Relaxed surfaces of Sr4Ru2O9 (P321)

Miller indices refer to the conventional cell with roughly a = 9.7 Å, c = 8.0 Å. A slab's termination, or an adsorbate's site, needn't be the most stable one. Unless it was free, the lattice is the bulk crystal's, which may come from another functional.

A (11-20) slab (81 O, 18 Ru and 36 Sr atoms), relaxed in r2SCAN with the first 45 atoms held:
135
Lattice="8.1069 0 0 0 16.7193 0 0 0 28.4618" pbc="T T F"
Sr 4.053 2.919 12.541
Sr 0 8.36 12.526
Sr 4.053 13.8 12.541
O 0.316 5.718 12.618
O 3.832 5.744 12.589
O 4.274 10.975 12.589
O 7.791 11.001 12.618
O 0 0 12.735
Sr 0 2.708 12.662
Sr 0 14.011 12.662
Sr 4.053 8.36 12.77
O 5.828 1.399 13.325
O 6.116 4.309 13.304
O 1.991 12.41 13.304
O 2.279 15.32 13.325
O 2.279 1.48 13.464
O 5.828 15.239 13.464
O 6.116 7.003 13.592
O 1.991 9.716 13.592
Ru 1.392 0 14.226
Ru 6.715 0 14.226
Ru 4.746 5.573 14.226
Ru 7.517 5.573 14.226
Ru 0.59 11.146 14.226
Ru 3.361 11.146 14.226
O 0.316 4.108 14.904
O 3.832 4.07 14.897
O 4.274 12.65 14.897
O 7.791 12.611 14.904
O 0 1.291 14.971
O 0 15.428 14.971
O 0.316 6.893 15.155
O 3.832 6.906 15.193
O 4.274 9.814 15.193
O 7.791 9.826 15.155
Sr 6.108 2.81 15.674
Sr 1.999 13.909 15.674
O 6.116 5.407 15.781
O 1.991 11.312 15.781
O 5.828 0.08 15.888
Sr 1.999 2.659 15.935
Sr 6.108 8.209 15.894
Sr 1.999 8.51 15.894
Sr 6.108 14.06 15.935
O 2.279 16.639 15.888
O 7.86 2.564 7.746
O 0.247 14.155 7.746
O 4.271 2.622 7.866
O 0 8.36 7.85
O 3.836 14.097 7.866
Sr 4.058 5.341 7.964
Sr 0.104 5.708 8.037
Sr 8.003 11.011 8.037
Sr 4.049 11.379 7.964
Sr 0 0 8.128
Sr 4.054 0 8.208
O 2.339 6.95 8.546
O 5.768 9.769 8.546
O 1.993 4.107 8.555
O 5.91 6.709 8.602
O 2.197 10.01 8.602
O 6.114 12.612 8.555
O 2.016 1.224 8.794
O 6.091 15.495 8.794
Ru 0.616 2.773 9.335
Ru 6.691 8.313 9.303
Ru 1.416 8.407 9.303
Ru 7.491 13.946 9.335
Ru 3.298 2.756 9.416
Ru 4.809 13.963 9.416
O 7.781 4.236 10.014
O 0.326 12.484 10.014
O 4.232 4.275 10.137
O 0.055 7.078 10.082
O 8.052 9.641 10.082
O 3.876 12.444 10.137
O 7.78 1.432 10.257
O 0.327 15.287 10.257
O 4.251 1.425 10.392
O 3.857 15.295 10.392
Sr 2.007 5.538 10.895
Sr 6.1 11.182 10.895
O 1.943 2.929 11.001
O 5.836 8.34 11.001
O 2.271 8.38 11.001
O 6.164 13.79 11.001
Sr 2.01 0.152 11.133
Sr 6.124 5.684 11.114
Sr 1.983 11.036 11.114
Sr 6.097 16.568 11.133
Sr 0 0 17.336
Sr 4.031 5.441 17.328
Sr 4.076 11.278 17.328
O 4.261 2.681 17.413
Sr 8.102 5.671 17.437
Sr 0.005 11.048 17.437
O 3.846 14.039 17.413
O 7.743 2.63 17.502
O 0 8.36 17.54
O 0.364 14.09 17.502
Sr 4.054 0 17.564
O 1.944 4.047 18.18
O 2.26 6.931 18.168
O 5.847 9.788 18.168
O 6.163 12.672 18.179
O 5.858 6.857 18.266
O 2.248 9.862 18.266
O 1.994 1.373 18.404
O 6.113 15.347 18.404
Ru 0.547 2.762 19.121
Ru 3.387 2.804 19.096
Ru 1.364 8.343 19.082
Ru 6.743 8.376 19.082
Ru 4.72 13.915 19.096
Ru 7.56 13.957 19.121
O 4.195 4.426 19.721
O 3.911 12.293 19.721
O 7.797 4.286 19.788
O 0.011 7.012 19.813
O 8.096 9.707 19.813
O 0.31 12.432 19.787
O 4.317 1.407 19.917
O 3.79 15.312 19.918
O 7.817 1.36 20.005
O 0.29 15.357 20.007
Sr 1.923 5.467 20.289
Sr 6.183 11.252 20.289
Sr 6.043 5.76 20.446
Sr 2.064 10.959 20.446
Sr 2.016 0.238 20.54
Sr 6.091 16.481 20.54
O 2.008 2.883 20.555
O 2.334 8.337 20.635
O 5.773 8.382 20.635
O 6.099 13.836 20.555

A (11-22) slab (108 O, 24 Ru and 48 Sr atoms, net moment 2.7 μB), relaxed in r2SCAN with the first 69 atoms held:
180
Lattice="12.6056 0 0 0 16.7193 0 0 0 28.0232" pbc="T T F"
O 11.455 11.001 11.852
O 5.236 14.104 11.906
Sr 5.415 5.441 12.045
Sr 11.729 8.36 12.036
Sr 5.415 11.278 12.045
Ru 9.532 0 12.062
Sr 11.625 2.708 12.123
Sr 11.625 14.011 12.123
Sr 5.24 0 12.192
O 11.569 0 12.17
O 5.521 2.616 12.245
O 11.862 5.718 12.337
O 7.689 0.08 12.453
Sr 8.033 2.81 12.529
O 1.607 2.953 12.549
Sr 1.694 5.549 12.487
Sr 1.526 0.151 12.628
Ru 3.679 2.787 12.598
O 7.956 5.407 12.604
Ru 10.048 5.573 12.677
Sr 7.864 8.209 12.671
Sr 1.494 11.019 12.655
Sr 7.833 14.06 12.697
O 1.71 8.279 12.839
O 9.704 12.611 13.323
O 3.469 12.429 13.391
O 9.512 9.826 13.484
O 9.857 1.291 13.608
Ru 10.807 11.146 13.58
O 3.242 15.265 13.581
O 9.857 15.428 13.608
O 3.753 4.29 13.729
Ru 4.57 13.933 13.659
O 10.111 4.108 13.807
O 3.527 1.454 13.919
O 5.956 9.759 13.908
O 5.849 6.88 13.998
O 9.919 6.893 13.968
O 12.414 12.41 14.06
O 6.157 12.669 14.115
Ru 11.323 0 14.195
O 12.193 9.716 14.245
O 12.583 15.32 14.294
O 5.937 15.363 14.3
O 12.476 1.48 14.384
O 7.759 2.642 14.956
O 1.541 5.744 15.01
Sr 8.033 0 15.14
Sr 1.719 2.919 15.149
Sr 1.719 13.8 15.149
Sr 7.929 5.652 15.227
Ru 5.836 8.36 15.166
Sr 7.929 11.068 15.227
Sr 1.544 8.36 15.296
O 7.873 8.36 15.274
O 1.825 10.975 15.349
O 8.166 14.078 15.441
O 3.993 8.44 15.557
Sr 4.337 11.17 15.633
Sr 10.604 13.909 15.591
Sr 10.435 8.51 15.732
Ru 12.589 11.146 15.702
O 10.517 11.312 15.653
O 4.26 13.767 15.708
Sr 10.404 2.659 15.759
Sr 4.137 5.7 15.801
Ru 6.352 13.933 15.781
Sr 4.168 16.569 15.775
O 10.62 16.639 15.943
O 0.588 6.862 7.877
O 0.71 9.943 7.888
O 7.291 15.004 8.138
O 7.079 1.616 8.182
O 0.724 15.492 8.247
O 7.026 9.527 8.282
Ru 6.641 16.623 8.514
O 2.784 2.593 8.753
O 9.053 5.673 8.844
Ru 0.675 8.403 8.893
O 2.776 8.355 9.05
O 9.122 11.117 9.04
O 2.872 13.972 8.997
Sr 2.644 16.684 8.998
Sr 8.858 3.035 9.073
Sr 2.468 5.738 9.057
Sr 8.956 8.297 9.068
Sr 2.745 10.981 9.117
Sr 9.154 13.665 9.132
O 11.409 8.457 9.362
Ru 7.258 10.98 9.447
O 5.275 11.288 9.425
Ru 1.023 14.029 9.444
Sr 11.693 11.107 9.476
O 11.63 13.745 9.507
Sr 5.274 13.803 9.496
O 5.151 16.534 9.6
Sr 5.175 2.62 9.696
Sr 11.522 5.826 9.708
Sr 5.283 8.541 9.722
Sr 11.637 16.431 9.693
O 0.785 4.187 10.073
O 0.682 1.407 10.263
O 7.071 4.064 10.259
O 1.161 12.343 10.348
Ru 1.96 2.77 10.422
O 6.922 6.933 10.437
O 7.345 12.723 10.403
O 0.993 7.039 10.514
Ru 8.32 5.584 10.584
O 0.998 9.624 10.558
O 9.665 1.356 10.707
O 3.493 4.06 10.929
O 7.174 9.882 10.942
O 1.007 15.174 10.899
O 9.558 15.217 10.902
O 9.888 4.244 11.031
O 3.309 1.34 11.142
Ru 2.421 8.344 11.098
O 3.684 6.921 11.162
O 9.663 7.051 11.204
O 3.604 9.818 11.315
O 5.993 4.255 16.393
O 5.864 1.442 16.523
O 12.339 4.1 16.475
Ru 7.116 2.794 16.671
O 12.18 6.982 16.671
O 6.198 7.068 16.73
O 6.13 9.68 16.739
Ru 0.872 5.587 16.757
O 0.033 12.659 16.812
O 2.37 1.34 17.035
O 6.347 12.456 16.955
O 8.676 4.129 17.086
O 12.383 9.856 17.077
O 2.258 15.303 17.071
O 6.274 15.255 17.063
O 2.385 4.285 17.238
O 8.518 1.376 17.291
O 2.29 6.944 17.303
Ru 7.634 8.371 17.315
O 8.94 7.029 17.454
O 8.797 9.894 17.498
O 2.705 9.808 17.815
Sr 10.64 5.335 18.145
Sr 10.642 11.358 18.125
O 10.497 13.921 18.055
Sr 4.156 14.357 18.247
Sr 4.192 2.736 18.321
Sr 4.489 8.153 18.346
O 10.745 2.727 18.416
O 4.31 0.078 18.46
Sr 10.518 0.211 18.466
Ru 2.314 0.138 18.571
O 0.34 0.152 18.626
O 4.49 5.615 18.551
O 2.477 12.566 18.634
Sr 0.63 2.845 18.744
O 6.77 2.908 18.713
Sr 6.932 5.44 18.665
Sr 0.483 14.346 18.672
Sr 6.774 0.307 18.77
Ru 8.85 2.847 18.831
O 0.525 5.554 18.768
Sr 0.791 8.204 18.762
Ru 2.638 5.6 18.943
Sr 6.906 10.981 18.858
O 6.945 8.375 19.042
Ru 2.75 10.927 19.228
O 8.576 15.37 19.495
O 8.86 12.279 19.58
O 2.407 15.384 19.641
O 2.426 1.502 19.71
O 4.47 10.642 19.652
Ru 9.611 13.957 19.723
O 8.965 4.419 19.779
O 2.675 7.129 19.936
O 8.839 1.47 19.992
O 2.644 4.156 19.977
O 1.448 10.28 20.2
O 11.1 14.076 20.619

A (0001) slab (54 O, 12 Ru and 24 Sr atoms, net moment 0.2 μB), relaxed in r2SCAN with the first 43 atoms held:
90
Lattice="9.6529 0 0 -4.8264 8.3596 0 0 0 30.532" pbc="T T F"
Sr 1.448 2.81 11.978
O -0.921 4.309 11.97
O 1.555 5.407 11.97
Sr -3.117 5.7 11.978
O -0.634 7.003 11.97
Sr 1.669 8.209 11.978
O 1.662 0.08 12.258
O 8.752 1.399 12.258
O 4.065 6.88 12.258
Ru 0 5.573 13.34
O 5.793 1.454 13.811
O 3.189 2.616 13.811
O 5.497 4.29 13.811
Sr 3.37 0 14.032
Sr -1.685 2.919 14.032
Sr 3.141 5.441 14.032
O 0.671 4.07 14.253
O -1.637 5.744 14.253
O 0.967 6.906 14.253
Ru 4.826 2.787 14.725
O -0.762 1.48 15.807
O 3.926 6.96 15.807
O -3.164 8.279 15.807
Sr 6.495 0.151 16.087
O 4.193 1.357 16.095
Sr 1.709 2.659 16.087
O 6.382 2.953 16.095
O 3.905 4.05 16.095
Sr 6.275 5.549 16.087
Ru 0 0 16.694
Ru 4.826 2.787 17.496
O 0.679 4.108 17.769
O -1.608 5.718 17.769
O 0.929 6.893 17.769
Sr 3.127 0 18.086
O 8.162 0 18.086
O 0.745 1.291 18.086
Sr -1.563 2.708 18.086
Sr 3.263 5.652 18.086
O -4.081 7.069 18.086
O 5.756 1.466 18.402
O 3.219 2.642 18.402
O 5.505 4.251 18.402
O -0.72 1.47 7.734
O 3.914 7.001 7.734
O -3.193 8.248 7.734
Sr 6.451 0.409 8.121
Sr 1.956 2.568 8.121
Sr 6.073 5.382 8.121
O 4.178 1.34 8.224
O 6.403 2.948 8.224
O 3.898 4.072 8.224
Ru 0 0 8.518
Ru 4.826 2.787 9.344
O 0.719 4.129 9.63
O -1.61 5.673 9.63
O 0.891 6.918 9.63
O 8.174 0.013 9.977
O 0.751 1.274 9.977
Sr -1.551 2.742 9.989
Sr 3.227 5.646 9.989
O 5.554 7.073 9.977
Sr -1.676 8.332 9.989
O 5.775 1.493 10.364
O 3.231 2.612 10.364
O 5.473 4.255 10.364
Ru 0 5.573 10.545
Ru 0 0 11.36
Ru 0 5.573 18.668
Ru 0 0 19.487
Sr 1.454 2.786 20.043
O -0.963 4.222 19.997
O 1.651 5.414 19.997
Sr -3.141 5.707 20.043
O -0.688 7.082 19.997
Sr 1.686 8.226 20.043
O 1.644 0.037 20.435
O 8.799 1.406 20.435
O 4.036 6.917 20.435
Ru 0 5.573 21.241
O 6.15 1.612 22.003
O 3.148 2.228 22.003
Ru 4.826 2.787 22.017
O 5.182 4.52 22.003
Sr -1.429 3.092 22.125
Sr 2.863 5.576 22.125
Sr -1.435 8.051 22.125
O 0.777 4.108 22.22
O -1.658 5.632 22.22
O 0.88 6.979 22.22

A (11-21) slab (81 O, 18 Ru and 36 Sr atoms, net moment 0.4 μB), relaxed in r2SCAN with the first 45 atoms held:
135
Lattice="12.6056 0 0 1.5178 12.5138 0 0 0 27.0825" pbc="T T F"
Ru 11.071 2.363 11.847
O 8.379 9.294 12.335
Sr 7.808 3.164 12.395
O 9.484 1.179 12.483
O 10.235 7.091 12.455
O 6.642 11.642 12.465
Sr 4.081 7.169 12.619
Ru 4.57 11.495 12.556
Sr 12.822 11.562 12.584
O 3.228 1.047 12.712
O 2.026 5.325 12.732
O 6.096 5.294 12.722
O 4.723 9.622 12.665
Sr 4.016 3.559 12.815
O 10.405 3.782 12.891
Sr 12.822 7.743 12.932
O 2.729 11.644 12.919
Sr 9.23 11.796 12.932
O 10.998 9.745 12.994
O 12.172 1.559 13.145
O 5.937 1.731 13.055
Ru 9.532 8.446 13.563
Ru 4.834 0.56 13.973
O 8.272 7.437 14.538
O 2.313 7.461 14.502
Sr 6.724 9.712 14.497
Ru 1.897 5.404 14.577
O 4.966 11.624 14.593
Sr 1.541 1.164 14.686
O 3.989 5.347 14.749
Sr 10.251 5.53 14.721
O 12.689 5.754 14.696
O 13.166 9.796 14.667
O 8.192 3.764 14.829
O 11.203 11.904 14.786
Sr 10.226 1.791 14.901
O 1.834 3.584 14.912
O 10.998 8.02 14.915
Sr 3.01 9.936 14.901
O 9.286 9.952 14.915
Ru 11.323 10.033 14.987
O 7.647 12.264 15.02
Sr 6.53 5.786 15.097
O 5.007 7.931 15.055
O 4.186 1.75 15.235
O 5.95 11.177 7.083
O 5.828 8.101 7.349
Ru 6.596 9.669 7.677
O 3.116 4.564 8.279
Sr 3.772 11.467 8.317
O 9.592 0.844 8.533
O 5.068 2.289 8.464
O 1.402 6.94 8.475
O 0.547 0.482 8.624
Sr 11.669 2.394 8.612
O 11.902 4.976 8.559
Ru 11.972 6.83 8.647
O 12.141 8.836 8.611
Sr 7.733 6.834 8.666
Sr 3.929 6.934 8.674
O 2.267 9.677 8.744
O 5.886 5.068 8.781
Sr 7.412 2.936 8.898
O 7.936 9.471 8.862
Sr 12.838 11.329 8.902
O 10.054 6.992 8.972
Ru 4.339 3.745 9.336
Ru 1.239 8.476 9.723
O 9.711 2.826 10.347
Sr 1.544 5.02 10.286
Ru 9.313 0.797 10.38
O 3.094 2.773 10.424
O 7.461 1.063 10.477
O 7.963 5.109 10.503
O 12.422 7.002 10.51
O 6.049 7.268 10.536
Sr 10.463 9.04 10.489
O 10.763 11.469 10.645
O 4.593 11.668 10.629
O 11.349 0.728 10.666
Sr 5 0.981 10.693
O 4.107 5.332 10.727
O 5.834 3.386 10.802
Sr 10.39 5.278 10.796
Ru 6.093 5.368 10.823
O 2.584 7.765 10.793
Sr 1.302 1.146 10.948
O 12.422 3.273 10.876
Sr 6.458 9.606 10.913
O 13.148 9.718 10.993
Ru 3.681 6.992 15.997
O 12.11 1.371 16.497
O 2.055 5.826 16.643
Sr 13.008 7.877 16.621
O 2.9 11.724 16.611
O 8.326 1.716 16.745
Ru 8.234 3.584 16.705
Sr 3.969 3.745 16.75
O 10.31 3.683 16.653
O 8.492 5.619 16.818
O 6.335 10.182 16.846
Sr 9.4 11.819 16.805
O 11.333 9.913 16.867
O 6.397 3.84 17.02
Sr 9.357 8.006 17.038
O 3.067 8.449 16.994
Sr 12.874 3.944 17.127
Sr 5.469 12.492 17.088
O 2.135 1.956 17.166
O 11.247 6.234 17.272
O 4.684 6.209 17.398
Ru 0.636 0.537 17.785
Ru 10.051 5.114 18.231
O 7.141 8.13 18.207
Ru 7.139 10 18.445
O 7.415 11.982 18.361
O 8.972 9.923 18.518
Sr 10.469 1.835 18.632
O 13.575 11.932 18.65
O 8.554 3.699 18.717
Sr 6.91 5.853 18.67
Sr 2.836 10.189 18.707
O 4.291 2.105 18.893
Sr 2.465 6.555 18.921
O 2.199 0.189 19.021
Sr 6.918 1.507 19
O 0.432 2.061 19.03
Ru 2.44 2.192 19.008
O 2.385 4.066 18.998
O 1.13 8.552 18.972
O 8.931 0.124 19.058
O 11.31 4.261 19.162
Sr 11.594 10.555 19.166
O 9.329 6.383 19.266
O 6.006 10.042 19.756

A (01-12) slab (81 O, 18 Ru and 36 Sr atoms, net moment 1.9 μB), relaxed in r2SCAN with the first 64 atoms held:
135
Lattice="9.6529 0 0 0 18.5811 0 0 0 28.5676" pbc="T T F"
O 3.164 13.674 11.923
O 8.974 18.283 11.869
O 8.982 8.871 12.034
Sr 3.158 4.545 12.094
Ru 4.826 7.511 12.169
Ru 0 10.622 12.2
O 4.156 9.262 12.336
Sr 7.984 13.588 12.276
O 7.99 4.459 12.447
O 4.148 18.431 12.501
O 5.588 12.27 12.604
O 1.608 16.835 12.571
Sr 1.685 7.932 12.735
O 0.634 12.507 12.809
Ru 4.826 13.989 12.756
Sr 6.39 17.033 12.827
O 0.901 3.272 13.022
O 6.464 7.756 13.066
O 8.724 15.778 13.084
Ru 0 17.361 13.324
Sr 8.204 1.881 13.386
Sr 3.117 11.331 13.37
O 4.081 15.758 13.445
O 8.098 11.071 13.505
O 3.86 6.71 13.573
O 0.921 0.528 14.033
Sr 6.283 5.306 14.008
O 0.921 10.083 13.984
Sr 1.699 14.596 14.008
O 6.317 14.596 14.008
O 3.86 3.901 14.444
O 8.098 18.122 14.512
Sr 8.204 8.731 14.631
O 4.081 13.435 14.572
Sr 3.117 17.861 14.647
Ru 0 11.831 14.693
O 8.724 13.415 14.933
O 6.464 2.856 14.951
O 0.901 7.339 14.995
Sr 6.39 12.159 15.19
O 0.634 16.685 15.208
Sr 1.685 2.679 15.282
Ru 4.826 15.204 15.261
O 1.608 12.357 15.446
O 5.588 16.922 15.413
O 4.148 10.761 15.516
O 7.99 6.152 15.57
O 4.156 1.349 15.681
Sr 7.984 15.604 15.741
Ru 4.826 3.1 15.848
Ru 0 18.57 15.817
Sr 3.158 6.066 15.923
O 8.982 1.74 15.983
O 8.974 10.909 16.148
O 3.164 15.518 16.094
O 6.434 9.313 16.219
O 0.762 4.748 16.251
Sr 6.512 0.41 16.382
Ru 0 6.467 16.403
O 5.46 4.985 16.456
Sr 1.563 9.511 16.474
O 1.637 0.234 16.713
O 3.897 8.256 16.731
O 5.727 14.331 16.67
O 1.144 3.703 7.823
O 8.094 2.537 8.329
O 3.757 7.315 8.355
Sr 3.247 2.314 8.821
O 6.412 5.943 8.941
O 0.766 1.265 8.967
Ru 0.014 2.947 8.996
Sr 1.708 5.722 9.159
O 5.544 1.585 9.32
O 3.955 4.732 9.401
Ru 4.801 6.397 9.601
Sr 7.724 0.42 9.815
O 8.97 4.799 9.789
Sr 3.472 9.199 9.877
O 3.279 0.126 10
Sr 6.502 3.619 10.223
O 1.502 3.562 10.384
O 5.674 8.203 10.411
Sr 1.384 12.67 10.563
O 5.809 17.668 10.55
O 8.744 11.652 10.794
O 8.948 2.445 10.856
O 3.223 7.076 10.927
Ru 4.871 0.781 10.964
Sr 7.845 6.728 11.002
Sr 3.648 16.559 11.014
O 1.703 10.434 11.106
O 3.902 2.392 11.316
O 5.746 14.793 11.376
Sr 1.616 1.115 11.529
O 5.493 5.703 11.529
Ru 0.005 4.172 11.594
O 6.466 1.365 11.837
O 0.747 5.91 11.751
Sr 6.621 10.158 11.759
Sr 7.846 3.897 16.972
Ru 4.841 9.821 16.967
Sr 3.425 12.827 16.996
O 3.205 3.541 17.088
O 8.932 8.201 17.132
O 8.714 17.734 17.203
Sr 1.367 16.42 17.475
O 5.658 2.401 17.618
O 1.527 7.053 17.622
O 5.769 11.608 17.63
Sr 6.574 7.012 17.892
Sr 3.428 1.449 18.135
O 3.225 10.534 18.124
O 8.972 5.829 18.223
O 8.393 14.923 18.2
Ru 4.804 4.219 18.382
Sr 7.894 10.233 18.417
O 1.667 14.138 18.452
O 3.965 5.875 18.625
Ru 9.615 13.751 18.726
O 5.504 9.148 18.785
Sr 1.688 4.889 18.861
O 6.423 4.674 19.029
Ru 0.042 7.628 18.996
Sr 6.238 13.582 19.001
O 0.824 9.373 19.114
Sr 3.228 8.124 19.334
Ru 4.846 10.955 19.472
O 9.165 12.244 19.505
O 4.034 12.706 19.549
O 3.776 3.293 19.642
O 8.103 8.05 19.7
Sr 1.88 11.331 20.079
O 1.124 6.846 20.24
O 6.425 11.475 20.23
O 3.814 10.163 20.79

A (01-12) slab (81 O, 18 Ru and 36 Sr atoms, net moment 0.1 μB), relaxed in r2SCAN with the first 74 atoms held:
135
Lattice="9.6529 0 0 0 18.5811 0 0 0 29.3667" pbc="T T F"
Sr 6.39 12.159 11.906
O 0.634 16.685 11.924
Sr 1.685 2.679 11.998
Ru 4.826 15.204 11.978
O 5.588 16.922 12.13
O 4.148 10.761 12.232
O 1.608 12.357 12.162
O 7.99 6.152 12.286
O 4.156 1.349 12.398
Sr 7.984 15.604 12.458
Ru 0 18.57 12.533
Ru 4.826 3.1 12.564
Sr 3.158 6.066 12.639
O 8.982 1.74 12.699
O 3.164 15.518 12.81
O 6.434 9.313 12.935
O 8.974 10.909 12.864
O 0.762 4.748 12.967
Sr 6.512 0.41 13.099
Ru 0 6.467 13.119
O 5.46 4.985 13.172
Sr 1.563 9.511 13.191
O 1.637 0.234 13.43
O 3.897 8.256 13.448
O 5.727 14.331 13.386
Sr 7.943 3.809 13.734
Ru 4.826 9.839 13.687
Sr 3.378 12.94 13.749
O 8.908 8.236 13.809
O 3.271 3.549 13.869
O 8.686 17.769 13.937
O 5.748 2.561 14.348
O 1.49 7.074 14.372
Sr 6.526 7.074 14.372
O 5.748 11.587 14.396
Sr 1.456 16.365 14.372
O 8.686 14.96 14.808
O 8.908 5.913 14.935
O 3.271 10.6 14.875
Sr 3.378 1.209 14.995
Sr 7.943 10.339 15.01
Ru 4.826 4.309 15.057
O 3.897 5.893 15.297
O 1.637 13.915 15.314
O 5.727 18.398 15.358
Sr 1.563 4.637 15.554
Ru 0 7.682 15.625
O 5.46 9.163 15.572
Sr 6.512 13.738 15.645
O 6.434 4.835 15.809
O 0.762 9.4 15.777
O 8.974 3.239 15.88
O 3.164 17.211 15.934
O 8.982 12.408 16.045
Sr 3.158 8.082 16.105
Ru 4.826 11.048 16.18
Ru 0 14.16 16.211
O 4.156 12.799 16.347
Sr 7.984 17.125 16.286
O 4.148 3.387 16.512
O 7.99 7.996 16.458
O 1.608 1.791 16.582
O 5.588 15.807 16.614
Sr 1.685 11.469 16.746
Sr 6.39 1.989 16.838
O 0.634 16.044 16.82
Ru 4.826 17.526 16.767
O 0.901 6.809 17.033
O 8.724 0.734 17.095
O 6.464 11.293 17.077
Ru 0 2.317 17.334
Sr 8.204 5.418 17.397
Sr 3.117 14.868 17.381
O 4.081 0.714 17.456
Sr 3.173 15.886 7.852
O 5.53 15.108 8.037
O 8.722 18.097 8.634
O 3.115 13.741 8.719
O 5.583 12.412 9.237
Sr 8.031 13.345 9.204
O 1.624 16.872 9.286
Ru 4.828 14.061 9.465
Sr 6.613 16.834 9.581
O 0.628 12.553 9.685
O 8.832 15.689 9.75
Ru 9.649 17.414 9.969
Sr 2.891 11.518 10.16
O 4.094 15.931 10.155
O 8.019 11.122 10.399
O 6.351 14.632 10.712
O 0.93 0.471 10.792
Sr 1.524 14.562 10.841
O 0.917 10.136 10.868
O 3.753 3.858 11.31
Ru 9.635 11.737 11.315
O 4.101 13.461 11.287
O 8.163 17.962 11.253
Sr 8.369 8.858 11.37
Sr 3.018 17.82 11.479
O 8.738 13.387 11.668
O 6.373 2.702 11.812
O 0.929 7.328 11.772
O 8.138 14.727 17.501
O 3.892 10.19 17.569
O 0.959 4.108 17.936
Sr 6.298 9.053 17.887
O 0.985 13.624 17.955
Sr 1.602 18.039 17.965
O 6.324 18.113 18.057
O 7.97 2.985 18.484
Sr 3.149 2.742 18.576
O 3.602 7.243 18.586
O 4.094 16.856 18.616
Ru 0.042 15.239 18.744
O 6.591 6.786 19.001
O 8.88 16.994 18.997
Ru 4.927 6.209 19.143
O 0.739 1.519 19.162
Sr 6.739 15.801 19.177
Ru 4.842 0.053 19.325
Sr 1.477 6.039 19.316
O 1.704 15.811 19.508
Sr 8.02 0.529 19.61
Ru 0.024 3.394 19.625
O 5.607 1.73 19.67
O 4.606 4.597 19.787
O 8.93 5.098 19.968
O 8.783 14.595 20.163
O 3.143 0.356 20.329
Sr 6.839 3.681 20.536
O 1.75 3.817 20.503
O 5.646 17.569 20.7
Sr 3.309 16.637 20.885
O 8.792 2.415 21.18
Sr 1.466 1.75 21.469
